Relaxed surfaces of SiSTe (I212121)

Miller indices refer to the conventional cell with roughly a = 5.9 Å, b = 5.6 Å, c = 9.7 Å. A slab's termination, or an adsorbate's site, needn't be the most stable one. Unless it was free, the lattice is the bulk crystal's, which may come from another functional.

A (112) slab (20 S, 20 Si and 20 Te atoms), relaxed in r2SCAN+rVV10 with the first 24 atoms held:
60
Lattice="8.4177 0 0 -0.7168 12.6231 0 0 0 30.0017" pbc="T T F"
S 6.805 0.831 13.265
S 6.446 7.143 13.265
Te 0.023 4.105 13.398
Te -0.336 10.417 13.398
Te 4.319 4.169 13.469
Te 3.961 10.48 13.469
S 2.105 1.131 13.602
S 1.746 7.443 13.602
Si 0.246 0.173 14.153
Si -0.113 6.484 14.153
Si 2.171 3.183 14.282
Si 1.813 9.495 14.282
S 2.237 3.618 16.399
S 1.879 9.929 16.399
Te 4.232 0.58 16.532
Te 3.873 6.892 16.532
Te 0.11 0.643 16.604
Te -0.248 6.955 16.604
S 5.955 3.917 16.736
S 5.597 10.229 16.736
Si 4.096 2.959 17.287
Si 3.738 9.27 17.287
Si 6.021 5.969 17.416
Si 5.663 12.281 17.416
S 2.406 1.92 7.215
S 2.047 8.231 7.215
Te 0.349 4.795 7.383
Te -0.009 11.106 7.383
Si 2.924 4.122 7.869
Si 2.566 10.434 7.869
Si 1.063 0.724 8.208
Si 0.705 7.036 8.208
S 2.597 4.312 10.099
S 2.239 10.624 10.099
Te 4.563 1.342 10.278
Te 0.278 1.69 10.301
Te 4.204 7.653 10.278
Te -0.08 8.002 10.301
S 6.293 4.676 10.423
S 5.934 10.987 10.423
Si 4.421 3.731 11.014
Si 4.063 10.043 11.014
Si 6.691 0.384 11.15
Si 6.333 6.696 11.15
S 6.564 0.035 19.541
S 1.856 0.298 19.455
S 6.206 6.346 19.541
S 1.498 6.61 19.455
Te 8.024 3.29 19.782
Te 3.893 3.427 19.772
Te 7.665 9.602 19.782
Te 3.535 9.738 19.772
Si -0.25 5.724 20.289
Si -0.608 12.036 20.289
Si 1.795 2.209 20.431
Si 1.437 8.521 20.431
S 1.95 1.793 22.52
S 1.592 8.105 22.52
Te 0.03 0.313 22.669
Te -0.329 6.625 22.669

A (103) slab (20 S, 20 Si and 20 Te atoms), relaxed in r2SCAN+rVV10 with the first 22 atoms held:
60
Lattice="10.81 0 0 -2.9983 10.9844 0 0 0 28.2829" pbc="T T F"
S 7.27 4.935 11.887
S 5.771 10.427 11.887
Si 6.126 3.148 12.302
Si 4.627 8.64 12.302
Te 3.843 4.067 12.739
Te 2.344 9.559 12.739
Si 2.345 2.115 13.177
Si 0.845 7.608 13.177
S 0.451 3.074 13.591
S -1.048 8.566 13.591
Te 7.295 1.924 14.141
Te 5.795 7.416 14.141
S 3.294 0.899 14.692
S 1.795 6.391 14.692
Si 0.651 4.604 15.106
Si -0.848 10.096 15.106
Te 10.677 0.031 15.544
Te 9.178 5.523 15.544
Si 7.679 3.572 15.981
Si 6.18 9.064 15.981
S 5.786 4.53 16.396
S 4.287 10.022 16.396
Si -1.702 9.354 7.529
Te 3.307 6.351 7.7
S 0.574 0.395 7.811
S -0.445 5.642 7.974
Te 5.364 4.685 8.448
Te 4.335 10.187 8.357
Si 1.447 5.14 8.828
S 2.128 3.173 8.973
S 0.048 9.073 8.954
Si -0.782 7.205 9.456
Si 0.713 1.62 9.567
Te 7.711 8.041 9.869
Te 9.323 2.611 10.104
Si 7.805 0.54 10.246
Si 6.169 6.073 10.398
S 5.955 1.667 10.761
S 4.331 7.066 10.896
Te 0.317 5.879 11.307
Te 1.948 0.404 11.384
Te 2.152 3.495 16.83
Te 0.618 8.985 16.958
S 7.232 7.855 17.373
S 8.601 2.379 17.497
Si 6.152 6.06 17.896
Si 7.621 0.451 18.052
Te 5.323 1.539 18.468
Te 3.962 7.039 18.689
Si 2.452 5.072 18.806
Si 0.746 10.698 18.895
S 1.742 0.247 19.297
Si 1.049 2.366 19.302
S 0.447 5.712 19.323
Si -0.04 7.758 19.331
Te 7.7 5.24 19.733
Te 5.828 10.621 19.909
S 2.854 3.49 20.145
S 1.325 9.106 20.272
Te 8.564 7.726 20.51
